Relaxed crystal structures

ZnGeTeO6 (P312), relaxed in r2SCAN+rVV10:
{"group": "P312", "cell": {"a": 4.971, "c": 4.485}, "sites": [["Zn", "1a", 0, 0, 0], ["Ge", "1d", "1/3", "2/3", 0.5], ["Te", "1f", "2/3", "1/3", 0.5], ["O", "6l", 0.0038, 0.3593, 0.7321]]}

Sr2MgGe2O7 (P-421m), relaxed in r2SCAN+rVV10:
{"group": "P-42_1m", "cell": {"a": 8.147, "c": 5.302}, "sites": [["Sr", "4e", 0.1649, 0.6649, 0.4921], ["Mg", "2a", 0, 0, 0], ["Ge", "4e", 0.3567, 0.8567, 0.0503], ["O", "2c", 0, 0.5, 0.8162], ["O", "4e", 0.3616, 0.8616, 0.7241], ["O", "8f", 0.0813, 0.1774, 0.7929]]}

LiInGe2O6 (C2/c), relaxed in r2SCAN+rVV10:
{"group": "C2/c", "cell": {"a": 9.972, "b": 9.172, "c": 5.509, "beta": 108.3}, "sites": [["Li", "4e", 0, 0.2399, 0.25], ["In", "4e", 0, 0.8943, 0.25], ["Ge", "8f", 0.1965, 0.412, 0.7326], ["O", "8f", 0.1167, 0.0814, 0.1513], ["O", "8f", 0.1245, 0.2466, 0.6092], ["O", "8f", 0.1376, 0.4504, 0.9977]]}

LiInGe2O6 (Pbca), relaxed in r2SCAN+rVV10:
{"group": "Pbca", "cell": {"a": 18.829, "b": 9.146, "c": 5.549}, "sites": [["In", "8c", 0.3765, 0.6472, 0.8782], ["Li", "8c", 0.372, 0.4975, 0.3743], ["Ge", "8c", 0.2762, 0.3392, 0.0562], ["Ge", "8c", 0.4715, 0.3347, 0.778], ["O", "8c", 0.1828, 0.3314, 0.0473], ["O", "8c", 0.3061, 0.517, 0.0723], ["O", "8c", 0.3128, 0.2283, 0.8301], ["O", "8c", 0.5657, 0.3338, 0.7846], ["O", "8c", 0.4315, 0.4912, 0.6724], ["O", "8c", 0.4467, 0.1873, 0.5859]]}
